Relaxed crystal structures

BiTaO4 (Pnna), relaxed in r2SCAN+rVV10:
{"group": "Pnna", "cell": {"a": 5.634, "b": 11.739, "c": 4.959}, "sites": [["Bi", "4c", 0.25, 0, 0.2254], ["Ta", "4d", 0.6385, 0.25, 0.25], ["O", "8e", 0.0853, 0.0979, 0.9144], ["O", "8e", 0.1397, 0.6943, 0.0056]]}

TaMo2O6 (P42/mnm), relaxed in r2SCAN+rVV10:
{"group": "P4_2/mnm", "cell": {"a": 4.877, "c": 8.671}, "sites": [["Ta", "2a", 0, 0, 0], ["Mo", "4e", 0, 0, 0.3497], ["O", "4f", 0.281, 0.281, 0], ["O", "8j", 0.2999, 0.2999, 0.3342]]}

LiTa3O8 (C2/c), relaxed in r2SCAN+rVV10:
{"group": "C2/c", "cell": {"a": 9.39, "b": 11.506, "c": 5.025, "beta": 90.82}, "sites": [["Li", "4e", 0, 0.1597, 0.25], ["Ta", "4e", 0, 0.6688, 0.25], ["Ta", "8f", 0.2397, 0.087, 0.7475], ["O", "8f", 0.1164, 0.1974, 0.6018], ["O", "8f", 0.1169, 0.3207, 0.0758], ["O", "8f", 0.1327, 0.4378, 0.581], ["O", "8f", 0.1446, 0.0499, 0.0666]]}

LuTa7O19 (P-6c2), relaxed in r2SCAN+rVV10:
{"group": "P-6c2", "cell": {"a": 6.187, "c": 19.828}, "sites": [["Lu", "2a", 0, 0, 0], ["Ta", "2c", "1/3", "2/3", 0], ["Ta", "12l", 0.0274, 0.3326, 0.1556], ["O", "4g", 0, 0, 0.1305], ["O", "4h", "1/3", "2/3", 0.166], ["O", "6k", 0.0461, 0.2882, 0.25], ["O", "12l", 0.0948, 0.3743, 0.0553], ["O", "12l", 0.4199, 0.0862, 0.6533]]}

InTa7O19 (P-6c2), relaxed in r2SCAN+rVV10:
{"group": "P-6c2", "cell": {"a": 6.176, "c": 19.957}, "sites": [["In", "2a", 0, 0, 0], ["Ta", "2c", "1/3", "2/3", 0], ["Ta", "12l", 0.0272, 0.3321, 0.1558], ["O", "4g", 0, 0, 0.1359], ["O", "4h", "1/3", "2/3", 0.1627], ["O", "6k", 0.05, 0.2983, 0.25], ["O", "12l", 0.0974, 0.3677, 0.0551], ["O", "12l", 0.4208, 0.087, 0.6531]]}

CaTa4O11 (P6322), relaxed in r2SCAN+rVV10:
{"group": "P6_322", "cell": {"a": 6.204, "c": 12.27}, "sites": [["Ca", "2c", "1/3", "2/3", 0.25], ["Ta", "2d", "1/3", "2/3", 0.75], ["Ta", "6g", 0.3593, 0, 0], ["O", "6g", 0.7532, 0, 0], ["O", "4f", "1/3", "2/3", 0.0345], ["O", "12i", 0.4329, 0.0541, 0.156]]}
